Relaxed surfaces of LiMgFO (P4/mmm)

Miller indices refer to the conventional cell with roughly a = 3.0 Å, c = 3.9 Å. A slab's termination, or an adsorbate's site, needn't be the most stable one. Unless it was free, the lattice is the bulk crystal's, which may come from another functional.

A (110) slab (7 F, 7 Li, 7 Mg and 7 O atoms), relaxed in r2SCAN:
28
Lattice="3.8563 0 0 0 4.3423 0 0 0 27.347" pbc="T T F"
O 0 2.171 7.022
Mg 1.928 2.171 7.025
F 1.928 0 7.263
Li 0 0 7.376
Mg 1.928 0 9.314
F 1.928 2.171 9.329
O 0 0 9.353
Li 0 2.171 9.406
Li 0 0 11.503
F 1.928 0 11.509
O 0 2.171 11.498
Mg 1.928 2.171 11.5
O 0 0 13.674
Mg 1.928 0 13.674
Li 0 2.171 13.674
F 1.928 2.171 13.674
Li 0 0 15.844
F 1.928 0 15.838
O 0 2.171 15.849
Mg 1.928 2.171 15.847
Li 0 2.171 17.941
O 0 0 17.994
Mg 1.928 0 18.033
F 1.928 2.171 18.018
Li 0 0 19.971
F 1.928 0 20.084
O 0 2.171 20.325
Mg 1.928 2.171 20.322

A (100) slab (10 F, 10 Li, 10 Mg and 10 O atoms), relaxed in r2SCAN:
40
Lattice="3.8563 0 0 0 6.141 0 0 0 29.6725" pbc="T T F"
O 0 1.535 7.271
Mg 1.928 1.535 7.284
F 1.928 0.145 8.812
F 1.928 2.925 8.812
Li 0 0.206 8.907
Li 0 2.865 8.907
Mg 1.928 4.606 9.944
O 0 4.606 9.983
Mg 1.928 1.535 10.349
O 0 1.535 10.364
Li 0 0.049 11.841
F 1.928 0.005 11.796
Li 0 3.021 11.841
F 1.928 3.065 11.796
O 0 4.606 13.246
Mg 1.928 4.606 13.209
O 0 1.535 13.35
Mg 1.928 1.535 13.371
Li 0 0 14.836
F 1.928 0 14.836
Li 0 3.071 14.836
F 1.928 3.071 14.836
O 0 4.606 16.322
Mg 1.928 4.606 16.301
O 0 1.535 16.426
Mg 1.928 1.535 16.463
Li 0 3.12 17.831
Li 0 6.092 17.831
F 1.928 3.076 17.877
F 1.928 6.136 17.877
O 0 4.606 19.308
Mg 1.928 4.606 19.323
O 0 1.535 19.69
Mg 1.928 1.535 19.728
Li 0 3.276 20.766
Li 0 5.935 20.766
F 1.928 3.216 20.861
F 1.928 5.996 20.861
O 0 4.606 22.402
Mg 1.928 4.606 22.388

A (210) slab (8 F, 8 Li, 8 Mg and 8 O atoms), relaxed in r2SCAN with the first 12 atoms held:
32
Lattice="3.8563 0 0 0 6.8659 0 0 0 24.6188" pbc="T T F"
Li 0 2.746 10.593
F 1.928 2.746 10.593
O 0 4.806 11.28
Mg 1.928 4.806 11.28
Li 0 0 11.966
F 1.928 0 11.966
O 0 2.06 12.653
Mg 1.928 2.06 12.653
Li 0 4.12 13.339
F 1.928 4.12 13.339
O 0 6.179 14.026
Mg 1.928 6.179 14.026
O 0 0.618 6.2
Mg 1.928 0.632 6.209
Li 0 1.634 7.966
F 1.928 1.63 7.952
O 0 3.619 8.435
Mg 1.928 3.627 8.445
F 1.928 5.505 9.324
Li 0 5.451 9.428
O 0 0.69 9.798
Mg 1.928 0.678 9.778
Li 0 1.366 14.529
F 1.928 1.335 14.667
O 0 3.363 15.537
Mg 1.928 3.39 15.624
Li 0 5.52 15.866
F 1.928 5.436 15.961
O 0 0.337 17.001
Mg 1.928 0.374 17.002
Li 0 2.25 17.149
F 1.928 2.365 17.362
